Relaxed structures: GaP/AlAs0.625P0.375 on GaP(001)

Each layer is strained to the substrate's lattice, and an alloy is one quasirandom cell.

A superlattice of the two layers (Al24As17Ga24P31), relaxed in r2SCAN:
96
Lattice="7.6863 0 0 0 7.6863 0 0 0 33.5108" pbc="T T T"
Ga 0 3.847 0.697
Ga 3.843 3.877 0.67
Ga 0 7.683 0.703
Ga 3.843 7.654 0.677
P 1.928 3.85 2.04
P 5.758 3.85 2.04
P 1.928 7.68 2.044
P 5.758 7.68 2.044
Ga 1.93 1.923 3.392
Ga 5.756 1.923 3.392
Ga 1.922 5.764 3.406
Ga 5.764 5.764 3.406
P 0 1.922 4.744
P 3.843 1.922 4.758
P 0 5.764 4.759
P 3.843 5.764 4.761
Ga 0 0.003 6.109
Ga 3.843 0.001 6.114
Ga 0 3.84 6.11
Ga 3.843 3.842 6.114
P 1.921 0.001 7.468
P 5.766 0.001 7.468
P 1.921 3.842 7.468
P 5.766 3.842 7.468
Ga 1.921 1.922 8.825
Ga 5.765 1.922 8.825
Ga 1.921 5.764 8.824
Ga 5.765 5.764 8.824
P 0 1.922 10.18
P 3.843 1.922 10.18
P 0 5.764 10.18
P 3.843 5.764 10.182
Ga 0 0 11.534
Ga 3.843 0.001 11.536
Ga 0 3.843 11.536
Ga 3.843 3.841 11.538
P 1.92 0.002 12.891
P 5.766 0.002 12.891
P 1.92 3.841 12.894
P 5.766 3.841 12.894
Ga 1.922 5.766 14.244
Ga 5.764 5.766 14.244
Ga 1.915 1.919 14.254
Ga 5.771 1.919 14.254
P 0 1.918 15.629
P 3.843 1.917 15.61
P 0 5.768 15.609
P 3.843 5.768 15.608
Al 3.843 0 16.975
Al 3.843 3.842 16.961
Al 0 3.854 16.976
Al 0 7.675 16.99
As 1.928 3.852 18.427
As 5.758 3.852 18.427
As 1.928 7.676 18.451
As 5.758 7.676 18.451
Al 1.922 1.932 19.885
Al 5.764 1.932 19.885
Al 1.961 5.753 19.919
Al 5.726 5.753 19.919
As 0 1.945 21.348
As 3.843 1.942 21.347
As 0 5.743 21.343
P 3.843 5.742 21.332
Al 3.843 7.637 22.716
Al 0 3.847 22.847
Al 3.843 3.892 22.796
Al 0 7.685 22.767
P 1.938 3.859 24.197
P 5.749 3.859 24.197
As 1.938 7.672 24.199
As 5.748 7.672 24.199
Al 1.968 1.965 25.59
Al 5.718 1.965 25.59
Al 1.924 5.722 25.635
Al 5.762 5.722 25.635
As 0 1.935 27.008
P 3.843 1.937 27.006
P 0 5.748 27.003
P 3.843 5.75 27.005
Al 3.843 3.845 28.389
Al 0 3.891 28.437
Al 0 7.636 28.406
Al 3.843 7.685 28.359
As 1.938 3.862 29.873
As 5.748 3.862 29.873
As 1.938 7.668 29.851
As 5.748 7.668 29.851
Al 1.922 1.916 31.296
Al 5.764 1.916 31.296
Al 1.979 5.77 31.355
Al 5.707 5.77 31.355
As 0 5.769 32.75
As 0 1.918 32.754
As 3.843 1.918 32.754
P 3.843 5.769 32.781
